Relaxed structures from a DFT study of these cases:
- an O vacancy with added H near the interface of amorphous Al2O3 on amorphous In3GaZn2O8
- an O vacancy near the interface of amorphous Al2O3 on amorphous In3GaZn2O8

They can include metastable forms and reference structures, such as a clean host or a free molecule. Learned potentials proposed many of the starting structures, and made any amorphous part.

A periodic cell (Al52Ga10HIn30O157Zn20, charge +2, net moment 1 μB), relaxed in r2SCAN:
270
Lattice="11 0 0 0 11 0 0 0 26.1985" pbc="T T T"
O 7.433 9.477 0.242
In 8.298 3.501 0.266
O 0.731 7.563 0.286
H 0.597 8.536 0.255
O 0.079 10.251 0.444
O 5.624 7.01 0.537
In 2.577 3.711 0.634
Zn 3.594 0.325 0.799
Zn 6.859 0.222 0.875
O 9.211 5.238 0.894
O 5.938 3.135 1.127
Ga 5.747 5.145 1.051
In 3.603 7.414 1.073
In 9.308 9.19 1.096
O 3.863 5.174 1.423
In 0.058 5.936 1.495
O 9.128 2.301 1.686
Zn 0 2.373 1.671
O 3.139 9.578 1.671
O 3.248 2.025 1.921
Zn 1.284 10.076 1.957
O 1.003 4.016 2.172
O 9.466 7.492 2.344
O 5.696 0.098 2.424
Zn 8.427 5.746 2.643
O 8.736 10.561 2.616
O 0.804 0.872 2.702
O 6.513 5.603 2.746
In 5.286 2.134 2.811
O 3.906 7.28 3.103
Zn 4.143 5.207 3.428
Ga 2.326 1.583 3.528
Zn 8.81 2.778 3.514
O 0.643 6.569 3.481
In 4.242 9.485 3.532
O 0.223 9.459 3.584
Ga 10.167 0.032 3.707
O 7.114 1.974 3.917
O 9.464 4.564 3.941
Ga 10.213 7.752 4.068
O 4.7 3.548 4.207
O 6.117 8.924 4.16
In 7.202 10.712 4.172
O 3.525 0.386 4.281
In 0.663 4.453 4.29
Zn 2.339 7.143 4.331
O 9.998 1.608 4.597
In 6.452 6.91 4.58
O 2.652 5.309 4.799
O 1.77 2.65 4.903
O 8.565 7.194 4.97
O 2.957 8.752 5.189
Zn 1.189 9.518 5.346
O 8.972 10.242 5.454
In 6.307 2.914 5.625
O 6.881 5.035 5.655
O 10.891 8.088 5.831
O 6.357 0.493 5.984
In 8.983 5.016 6.038
Zn 4.309 0.525 6.058
In 3.143 3.951 6.23
O 0.124 4.903 6.246
O 5.105 6.907 6.207
In 9.174 1.115 6.482
Zn 1.187 1.633 6.548
O 4.513 2.4 6.599
O 8.117 2.995 6.735
In 8.944 8.451 6.821
O 1.152 10.694 6.826
Zn 0.409 6.598 7.074
In 3.909 8.278 7.109
Zn 5.877 5.511 7.302
O 10.616 2.099 7.494
O 9.39 6.451 7.623
O 4.303 10.315 7.595
O 2.135 2.867 7.745
O 1.81 7.794 7.834
O 7.184 8.748 7.892
In 6.444 10.775 8.006
O 4.186 4.742 8.059
Ga 0.962 9.508 8.199
O 8.384 0.558 8.358
In 4.008 2.561 8.705
O 10.201 9.159 8.736
In 7.782 2.809 8.847
O 5.964 1.732 8.903
O 6.841 4.868 8.891
In 0.39 3.048 9.13
Zn 8.667 5.622 9.232
O 4.4 8.036 9.202
O 9.444 3.873 9.699
Zn 2.296 7.532 9.795
In 6.587 8.152 9.839
O 1.84 9.666 9.819
In 3.982 10.113 9.872
O 3.294 1.08 9.993
In 4.83 5.235 10.043
O 6.113 10.19 10.146
In 9.274 0.098 10.173
O 10.884 1.338 10.346
Ga 10.175 8.074 10.306
O 1.872 3.776 10.376
O 8.519 7.226 10.375
O 0.543 6.919 10.569
Zn 1.53 0.454 10.655
O 4.646 3.278 10.712
Zn 5.962 1.669 10.918
O 7.961 1.687 10.854
O 3.219 6.351 11.044
O 6.028 6.532 11.132
O 9.881 9.531 11.491
Ga 3.014 2.795 11.573
In 1.442 5.351 11.82
In 9.213 2.982 11.851
O 3.741 9.557 12.008
Zn 7.876 6.422 12.122
O 2.111 1.334 12.306
In 4.501 7.504 12.299
O 10.857 4.02 12.365
O 7.929 4.555 12.563
O 5.324 1.247 12.677
O 6.252 8.586 12.695
O 2.91 4.132 12.843
Zn 5.534 10.363 12.803
O 10.008 1.413 13.275
Ga 9.931 8.985 13.28
O 8.717 7.586 13.477
Ga 0.826 1.466 13.569
O 0.637 8.43 13.747
In 2.477 9.502 13.662
O 0.894 5.709 13.973
O 3.415 7.558 14.019
Al 10.944 4.266 14.085
Ga 5.888 2.082 14.191
O 5.677 3.927 14.247
Al 7.531 4.248 14.258
Zn 3.855 4.548 14.355
O 7.699 2.442 14.452
O 1.357 0.018 14.589
In 7.143 8.514 14.582
O 0.91 2.928 14.695
O 6.355 10.465 14.674
O 9.415 9.944 14.807
O 9.433 4.541 14.948
Al 0.758 7.114 14.94
In 9.123 1.089 15.191
O 7.279 5.736 15.341
O 3.045 9.402 15.759
O 5.234 1.586 15.912
O 4.053 5.783 15.928
Al 8.982 5.971 15.926
O 10.211 7.269 15.856
Al 3.637 7.652 15.863
O 5.612 7.704 15.963
O 1.917 6.877 16.228
Al 6.134 0.077 16.283
O 2.99 3.539 16.284
Al 9.767 8.978 16.293
Al 1.808 10.569 16.284
Al 1.196 2.67 16.424
Al 5.78 5.875 16.389
O 8.079 8.499 16.624
O 10.367 2.088 16.677
Al 2.401 5.206 16.729
O 7.815 0.415 16.797
O 1.984 1.193 16.947
Al 4.539 2.889 16.931
O 0.275 9.755 16.948
O 0.647 4.281 17.127
O 5.739 4.196 17.221
O 5.487 9.875 17.414
Al 9.761 3.561 17.465
O 8.886 5.143 17.498
Al 6.538 8.304 17.487
O 8.03 2.881 17.888
O 3.853 7.761 17.917
O 6.641 6.423 17.968
Al 7.268 4.47 18.105
O 2.582 10.301 18.253
Al 7.917 1.215 18.36
O 4.205 2.05 18.433
Al 4.074 9.428 18.358
O 2.538 5.315 18.501
Al 2.535 1.185 18.736
Al 0.824 9.644 18.676
O 1.443 2.605 19.022
Al 2.699 6.978 18.991
Al 1.064 4.392 19.075
O 1.314 8.017 19.148
O 6.474 0.601 19.207
O 10.155 3.497 19.281
O 6.828 8.572 19.251
O 10.143 9.093 19.289
O 9.312 0.886 19.416
O 10.967 5.756 19.434
O 0.755 0.214 19.617
Al 10.869 1.863 19.616
Al 7.202 6.844 19.685
Al 5.071 1.558 19.922
O 7.502 4.766 19.877
Al 10.666 7.447 19.895
Al 9.393 5.073 20.036
O 8.902 6.851 20.132
O 4.533 9.383 20.173
Al 6.385 10.007 20.299
Al 9.485 10.346 20.297
O 3.381 0.924 20.411
O 3.32 6.834 20.656
O 5.861 6.389 20.806
O 5.909 2.854 20.917
O 1.674 4.468 21.049
O 7.973 10.207 21.111
Al 6.095 4.657 21.264
Al 4.812 7.779 21.31
O 5.57 0.371 21.437
O 0.355 1.888 21.385
Al 0.919 0.178 21.487
O 2.103 9.864 21.544
Al 3.806 10.539 21.495
O 0.328 7.318 21.567
O 9.731 4.753 21.803
Al 2.921 5.523 21.751
O 10.434 10.299 21.774
O 6.179 8.736 21.986
Al 1.348 3.085 22.116
Al 6.425 1.733 22.238
O 4.29 4.493 22.177
Al 1.766 8.22 22.326
Al 0.17 5.719 22.506
O 3.625 8.282 22.625
Al 7.594 9.454 22.646
O 8.13 2.076 22.76
O 7.165 4.705 22.76
Al 8.706 3.799 22.898
O 2.696 2.33 23.029
O 1.949 6.306 23.084
O 0.639 4.061 23.35
O 3.939 10.886 23.344
O 0.97 0.295 23.496
Al 4.091 3.322 23.493
O 9.047 8.848 23.48
Al 10.595 9.907 23.487
O 5.559 2.341 23.664
O 7.011 10.844 23.691
O 5.16 6.374 23.791
O 0.85 8.626 23.873
Al 2.58 0.786 23.958
O 10.535 6.342 24.143
Al 8.282 1.025 24.246
Al 6.62 5.637 24.179
Al 4.218 7.725 24.165
Al 5.346 10.665 24.393
O 9.79 0.22 24.577
O 9.3 3.763 24.561
Al 9.285 7.477 24.558
Al 1.272 6.918 24.814
O 7.612 7.012 24.803
O 5.292 8.969 24.883
Al 0.03 3.954 24.963
O 3.969 3.345 25.272
O 2.966 7.378 25.324
Al 0.397 0.627 25.459
O 6.547 4.496 25.522
O 2.23 0.634 25.648
O 7.437 1.722 25.628
Al 5.661 2.547 25.571
O 5.135 0.714 25.816
O 1.127 5.111 25.834
Al 6.564 8.119 25.807
O 0.346 2.418 25.855

A periodic cell (Al52Ga10HIn30O157Zn20, charge +2, net moment 1 μB), relaxed in r2SCAN:
270
Lattice="11 0 0 0 11 0 0 0 26.1985" pbc="T T T"
O 7.519 9.463 0.22
In 8.28 3.524 0.284
H 1.159 8.254 0.31
O 5.573 7.05 0.536
O 0.069 10.348 0.454
In 2.59 3.706 0.628
Zn 3.611 0.351 0.798
O 9.342 5.205 0.882
Zn 7.148 0.229 1.044
Ga 5.732 5.181 1.047
In 9.416 9.146 1.034
O 5.943 3.15 1.125
In 3.529 7.434 1.114
O 1.253 7.801 1.164
O 3.85 5.189 1.421
In 0.132 6.005 1.556
O 9.13 2.3 1.692
Zn 0.002 2.469 1.668
O 3.233 9.644 1.689
O 3.268 2.046 1.92
Zn 1.307 9.923 1.917
O 1.047 4.073 2.161
O 9.499 7.49 2.332
O 5.788 0.109 2.433
O 8.731 10.575 2.526
O 0.827 0.895 2.618
Zn 8.477 5.738 2.613
O 6.57 5.619 2.704
In 5.309 2.125 2.806
O 3.93 7.263 3.149
Zn 4.109 5.195 3.429
Ga 10.232 0.129 3.49
Ga 2.331 1.581 3.508
Zn 8.804 2.788 3.533
O 0.607 6.56 3.603
O 0.185 9.501 3.588
In 4.265 9.49 3.551
O 7.129 1.977 3.933
O 9.479 4.554 3.942
Ga 10.191 7.78 4.098
O 4.712 3.55 4.189
O 6.134 8.919 4.168
In 7.221 10.708 4.206
O 3.542 0.404 4.267
In 0.659 4.457 4.326
Zn 2.342 7.151 4.359
O 9.98 1.556 4.569
In 6.432 6.894 4.553
O 2.645 5.306 4.818
O 1.754 2.641 4.886
O 8.553 7.176 4.955
O 2.938 8.779 5.196
Zn 1.156 9.544 5.338
O 8.86 10.199 5.539
In 6.296 2.905 5.633
O 6.865 5.031 5.652
O 10.858 8.128 5.864
O 6.313 0.509 5.988
In 8.965 5.018 6.038
Zn 4.282 0.531 6.063
O 5.104 6.921 6.211
In 3.132 3.963 6.25
O 0.105 4.895 6.286
In 9.178 1.079 6.47
Zn 1.188 1.627 6.54
O 4.492 2.412 6.599
O 8.122 2.981 6.719
In 8.893 8.448 6.841
O 1.152 10.698 6.836
Zn 0.381 6.613 7.07
In 3.9 8.286 7.116
Zn 5.867 5.522 7.302
O 10.609 2.082 7.479
O 9.357 6.459 7.623
O 4.284 10.324 7.606
O 2.122 2.866 7.745
O 1.797 7.793 7.839
O 7.147 8.747 7.941
In 6.428 10.778 8.004
O 4.174 4.75 8.066
Ga 0.943 9.502 8.197
O 8.369 0.564 8.36
In 4 2.564 8.706
In 7.782 2.797 8.832
O 10.183 9.168 8.757
O 5.953 1.736 8.896
O 6.829 4.857 8.886
In 0.375 3.051 9.111
Zn 8.642 5.625 9.232
O 4.376 8.048 9.221
O 9.435 3.876 9.688
Zn 2.295 7.528 9.797
O 1.819 9.674 9.821
In 6.569 8.174 9.889
In 3.957 10.124 9.875
O 3.269 1.095 9.999
In 4.831 5.228 10.048
In 9.267 0.088 10.165
O 6.084 10.217 10.171
Ga 10.169 8.07 10.316
O 10.857 1.356 10.351
O 1.855 3.764 10.375
O 8.512 7.223 10.389
Zn 1.499 0.457 10.649
O 0.541 6.92 10.579
O 4.641 3.272 10.713
Zn 5.961 1.658 10.912
O 7.955 1.683 10.851
O 3.215 6.339 11.049
O 6.023 6.52 11.144
O 9.873 9.528 11.501
Ga 3.005 2.774 11.56
In 9.221 2.972 11.833
In 1.438 5.338 11.818
O 3.731 9.553 12.011
Zn 7.88 6.402 12.125
O 2.097 1.317 12.305
In 4.49 7.5 12.298
O 10.843 4.029 12.372
O 7.938 4.541 12.576
O 5.316 1.246 12.676
O 6.249 8.586 12.677
O 2.899 4.109 12.839
Zn 5.531 10.363 12.784
O 10.001 1.41 13.275
Ga 9.928 8.973 13.282
O 8.713 7.573 13.485
Ga 0.817 1.458 13.568
In 2.469 9.502 13.662
O 0.634 8.421 13.756
O 0.9 5.697 13.989
O 3.409 7.556 14.021
Al 10.94 4.261 14.092
Ga 5.882 2.075 14.189
O 5.675 3.921 14.251
Al 7.53 4.234 14.266
Zn 3.853 4.54 14.34
O 7.691 2.432 14.468
O 1.348 0.014 14.594
In 7.138 8.511 14.571
O 0.909 2.92 14.691
O 6.353 10.459 14.668
O 9.411 9.934 14.808
Al 0.761 7.106 14.948
O 9.439 4.524 14.981
In 9.119 1.076 15.186
O 7.28 5.721 15.35
O 3.042 9.4 15.76
O 5.231 1.576 15.912
O 4.05 5.775 15.92
Al 8.979 5.97 15.938
O 10.214 7.261 15.867
Al 3.637 7.651 15.86
O 5.612 7.697 15.955
O 1.919 6.873 16.239
Al 6.136 0.069 16.278
O 2.989 3.528 16.284
Al 9.765 8.972 16.293
Al 1.805 10.565 16.284
Al 1.197 2.658 16.416
Al 5.775 5.868 16.384
O 8.08 8.483 16.621
O 10.368 2.072 16.67
Al 2.407 5.197 16.72
O 7.817 0.401 16.798
Al 4.536 2.878 16.93
O 0.272 9.754 16.949
O 1.985 1.186 16.953
O 0.646 4.27 17.118
O 5.73 4.19 17.221
Al 9.75 3.548 17.438
O 5.489 9.869 17.411
O 8.883 5.141 17.515
Al 6.538 8.298 17.482
O 8.024 2.872 17.875
O 3.858 7.76 17.91
O 6.632 6.419 17.966
Al 7.258 4.46 18.099
O 2.586 10.296 18.263
Al 7.921 1.205 18.358
O 4.21 2.043 18.438
Al 4.08 9.425 18.361
O 2.531 5.304 18.499
Al 2.539 1.181 18.741
Al 0.824 9.644 18.675
O 1.45 2.604 19.032
Al 1.041 4.381 19.039
Al 2.693 6.976 18.967
O 1.307 8.009 19.129
O 6.479 0.593 19.209
O 6.832 8.57 19.249
O 10.157 3.488 19.256
O 10.143 9.094 19.292
O 9.314 0.884 19.422
O 10.961 5.749 19.424
O 0.757 0.212 19.619
Al 10.872 1.86 19.618
Al 7.197 6.842 19.68
Al 5.079 1.553 19.926
O 7.491 4.757 19.87
Al 10.661 7.442 19.877
Al 9.379 5.06 19.998
O 8.899 6.841 20.12
O 4.544 9.38 20.178
Al 6.397 10.004 20.301
Al 9.496 10.345 20.308
O 3.385 0.924 20.419
O 3.323 6.839 20.632
O 5.862 6.388 20.81
O 5.922 2.845 20.922
O 1.623 4.478 21.073
O 7.982 10.204 21.121
Al 6.104 4.652 21.26
Al 4.819 7.782 21.313
O 5.577 0.366 21.44
O 0.359 1.881 21.389
Al 0.934 0.171 21.489
O 0.346 7.301 21.541
O 2.117 9.849 21.52
Al 3.819 10.54 21.5
Al 2.945 5.498 21.687
O 9.721 4.719 21.764
O 10.453 10.282 21.782
O 6.191 8.729 21.997
Al 1.342 3.071 22.144
O 4.304 4.485 22.147
Al 6.43 1.726 22.25
Al 1.777 8.22 22.284
Al 0.192 5.653 22.392
O 3.627 8.262 22.629
Al 7.599 9.464 22.662
O 8.131 2.083 22.768
O 7.161 4.727 22.763
Al 8.694 3.805 22.895
O 2.712 2.343 23.036
O 1.98 6.254 23.016
O 3.948 10.882 23.347
O 0.623 4.055 23.365
O 1.011 0.271 23.47
Al 4.11 3.339 23.495
O 9.064 8.873 23.502
Al 10.627 9.923 23.508
O 5.574 2.359 23.673
O 7.016 10.859 23.696
O 5.128 6.359 23.84
O 0.854 8.569 23.874
Al 2.598 0.796 23.966
O 10.542 6.307 24.068
Al 6.618 5.657 24.19
Al 4.202 7.734 24.193
Al 8.287 1.038 24.259
Al 5.353 10.677 24.419
Al 9.304 7.457 24.51
O 9.825 0.277 24.561
O 9.267 3.795 24.563
Al 1.333 6.782 24.622
O 7.622 7.032 24.806
O 5.294 8.977 24.89
Al 10.978 4.071 24.977
O 3.979 3.379 25.271
O 2.879 7.416 25.305
Al 0.398 0.708 25.497
Al 5.655 2.512 25.596
O 6.574 4.545 25.552
O 2.222 0.702 25.652
O 7.456 1.713 25.66
O 5.107 0.742 25.8
O 1.108 5.277 25.801
Al 6.565 8.14 25.83
O 0.377 2.532 25.863

A periodic cell (Al52Ga10HIn30O157Zn20, charge +3), relaxed in r2SCAN:
270
Lattice="11 0 0 0 11 0 0 0 26.1985" pbc="T T T"
O 7.556 9.403 0.24
In 8.291 3.455 0.271
O 0.025 10.282 0.441
O 5.674 7.001 0.589
In 2.579 3.67 0.666
Zn 6.829 0.152 0.827
Zn 3.588 0.294 0.796
O 9.118 5.216 0.931
O 5.923 3.102 1.132
Ga 5.757 5.111 1.054
In 3.667 7.392 1.107
In 9.32 9.262 1.302
O 3.862 5.166 1.413
In 10.964 5.901 1.482
Zn 0.018 2.322 1.694
O 9.153 2.276 1.684
O 3.123 9.549 1.683
O 3.251 1.99 1.925
Zn 1.271 10.077 1.929
O 0.994 4.005 2.129
O 9.467 7.467 2.344
O 5.706 0.053 2.398
O 0.824 0.844 2.74
Zn 8.38 5.697 2.702
O 8.731 10.631 2.716
In 5.293 2.086 2.818
O 6.47 5.567 2.781
O 3.966 7.269 3.13
Zn 4.21 5.191 3.437
O 0.687 6.576 3.385
Zn 8.828 2.742 3.516
In 4.26 9.485 3.538
Ga 2.351 1.56 3.551
O 0.196 9.433 3.558
Ga 10.175 0.01 3.84
O 7.12 1.961 3.924
O 9.486 4.546 3.934
Ga 10.238 7.709 4.07
O 4.71 3.513 4.2
O 6.132 8.933 4.197
In 7.199 10.723 4.227
O 3.597 0.401 4.284
In 0.693 4.438 4.264
Zn 2.38 7.124 4.328
O 10.021 1.631 4.643
In 6.46 6.919 4.613
O 2.669 5.29 4.771
O 1.784 2.645 4.902
O 8.584 7.189 4.957
O 2.961 8.753 5.172
Zn 1.196 9.495 5.347
O 9.025 10.255 5.479
In 6.312 2.924 5.626
O 6.907 5.042 5.661
O 10.923 8.05 5.808
O 6.393 0.512 6.025
Zn 4.333 0.534 6.085
In 9.011 4.977 6.054
In 3.137 3.959 6.247
O 0.157 4.918 6.206
O 5.08 6.876 6.197
In 9.185 1.129 6.534
Zn 1.182 1.645 6.56
O 4.522 2.411 6.605
O 8.111 2.999 6.753
In 8.98 8.431 6.836
O 1.114 10.698 6.807
Zn 0.436 6.584 7.089
In 3.919 8.271 7.108
Zn 5.883 5.504 7.308
O 10.617 2.183 7.481
O 9.417 6.422 7.621
O 4.323 10.302 7.589
O 2.143 2.863 7.758
O 1.828 7.796 7.823
O 7.196 8.733 7.862
In 6.469 10.767 8.032
O 4.186 4.744 8.059
Ga 0.97 9.511 8.195
O 8.406 0.559 8.401
In 4.016 2.557 8.711
O 10.216 9.116 8.702
O 5.97 1.727 8.919
In 7.774 2.82 8.871
O 6.843 4.877 8.896
In 0.389 3.05 9.158
Zn 8.677 5.619 9.241
O 4.42 8.019 9.191
O 9.437 3.871 9.726
Zn 2.29 7.538 9.798
In 6.596 8.128 9.813
O 1.854 9.655 9.809
In 4.003 10.095 9.873
O 3.32 1.057 9.977
In 4.811 5.25 10.045
O 6.138 10.164 10.144
In 9.254 0.128 10.249
O 10.908 1.312 10.318
Ga 10.175 8.076 10.296
O 1.867 3.797 10.387
O 8.521 7.226 10.371
Zn 1.56 0.452 10.643
O 0.539 6.919 10.566
O 4.636 3.287 10.714
Zn 5.942 1.683 10.932
O 7.946 1.712 10.887
O 3.214 6.368 11.048
O 6.028 6.531 11.132
O 9.883 9.525 11.49
Ga 3.008 2.827 11.587
In 1.433 5.373 11.835
In 9.187 3.017 11.885
O 3.755 9.556 12.004
Zn 7.865 6.448 12.132
O 2.119 1.352 12.291
In 4.511 7.504 12.306
O 10.845 4.04 12.38
O 7.929 4.587 12.6
O 5.324 1.242 12.686
O 6.262 8.578 12.711
O 2.914 4.165 12.847
Zn 5.546 10.358 12.81
O 10.007 1.403 13.25
Ga 9.942 8.98 13.282
Ga 0.824 1.469 13.547
O 8.73 7.585 13.49
In 2.487 9.506 13.658
O 0.648 8.435 13.752
O 0.895 5.718 13.991
O 3.42 7.565 14.022
Al 10.943 4.278 14.102
Ga 5.899 2.077 14.193
O 5.681 3.922 14.268
Al 7.523 4.256 14.285
O 7.712 2.447 14.442
Zn 3.865 4.555 14.36
O 1.37 0.031 14.574
In 7.157 8.521 14.592
O 0.917 2.929 14.673
O 6.37 10.473 14.677
O 9.419 9.942 14.806
O 9.447 4.53 15.008
Al 0.768 7.126 14.954
In 9.128 1.081 15.175
O 7.286 5.742 15.365
O 3.06 9.418 15.757
O 5.248 1.589 15.916
O 4.063 5.797 15.93
O 10.223 7.277 15.873
Al 3.649 7.668 15.862
Al 8.987 5.989 15.952
O 5.622 7.719 15.973
O 1.932 6.892 16.238
Al 6.144 0.08 16.286
O 3.002 3.547 16.268
Al 9.776 8.988 16.299
Al 1.82 10.584 16.269
Al 1.206 2.672 16.395
Al 5.783 5.893 16.402
O 8.092 8.497 16.635
O 10.375 2.085 16.652
Al 2.423 5.217 16.719
O 7.827 0.413 16.797
O 1.991 1.204 16.945
Al 4.549 2.898 16.921
O 0.289 9.771 16.933
O 0.661 4.283 17.099
O 5.735 4.212 17.228
Al 9.745 3.56 17.411
O 5.504 9.886 17.43
O 8.887 5.159 17.528
Al 6.55 8.315 17.5
O 8.023 2.888 17.862
O 3.873 7.768 17.929
O 6.641 6.438 17.985
Al 7.262 4.478 18.106
O 2.603 10.312 18.255
Al 7.929 1.224 18.351
O 4.216 2.061 18.425
Al 4.089 9.435 18.368
O 2.538 5.315 18.501
Al 2.546 1.197 18.726
Al 0.837 9.65 18.655
O 1.466 2.624 19.04
Al 1.038 4.392 19
Al 2.705 6.982 18.983
O 1.318 8.018 19.114
O 6.49 0.62 19.219
O 10.163 3.489 19.225
O 6.845 8.587 19.268
O 10.149 9.094 19.268
O 9.32 0.889 19.412
O 10.963 5.749 19.405
O 0.773 0.223 19.591
Al 10.879 1.869 19.6
Al 7.208 6.857 19.699
Al 5.081 1.581 19.911
O 7.489 4.767 19.879
Al 10.676 7.442 19.864
Al 9.386 5.055 19.988
O 8.912 6.841 20.139
O 4.559 9.396 20.195
Al 6.405 10.032 20.301
Al 9.488 10.341 20.28
O 3.396 0.945 20.408
O 3.315 6.867 20.663
O 5.866 6.409 20.836
O 5.896 2.877 20.924
O 1.62 4.524 21.119
O 7.989 10.199 21.128
Al 6.111 4.675 21.267
Al 4.821 7.806 21.335
Al 0.948 0.17 21.448
O 5.586 0.387 21.45
O 0.375 1.878 21.372
O 0.398 7.276 21.505
O 2.142 9.86 21.519
Al 3.83 10.572 21.486
O 9.748 4.655 21.736
O 10.463 10.288 21.74
Al 2.943 5.54 21.752
O 6.186 8.73 22.044
Al 1.37 3.057 22.122
Al 6.409 1.766 22.242
O 4.307 4.525 22.2
Al 0.234 5.609 22.349
Al 1.797 8.208 22.262
O 3.633 8.237 22.679
Al 7.619 9.442 22.663
O 8.109 2.077 22.769
O 7.171 4.736 22.775
Al 8.707 3.8 22.889
O 2.735 2.311 23.012
O 1.987 6.284 23.096
O 3.946 10.862 23.342
O 0.679 4.011 23.376
O 0.991 0.286 23.478
Al 4.09 3.342 23.509
O 9.079 8.861 23.512
Al 10.617 9.929 23.45
O 5.556 2.36 23.681
O 7.02 10.801 23.731
O 0.849 8.603 23.798
O 10.51 6.237 23.915
Al 2.595 0.776 23.956
O 5.11 6.348 24.022
Al 8.273 1.015 24.242
Al 6.63 5.638 24.219
Al 4.114 7.701 24.267
Al 5.343 10.613 24.389
O 9.811 0.256 24.549
Al 9.375 7.415 24.473
O 9.289 3.749 24.564
Al 1.163 6.887 24.658
O 7.687 6.997 24.823
Al 0.005 4.009 24.953
O 5.255 8.94 24.965
O 3.942 3.329 25.289
Al 0.394 0.67 25.447
O 2.755 7.465 25.436
O 6.558 4.469 25.541
O 2.219 0.621 25.646
O 7.428 1.684 25.638
Al 5.651 2.522 25.578
O 5.127 0.68 25.805
O 0.988 5.31 25.844
Al 6.599 8.084 25.805
O 0.406 2.485 25.868
O 10.503 7.807 25.913
H 10.952 8.695 25.915
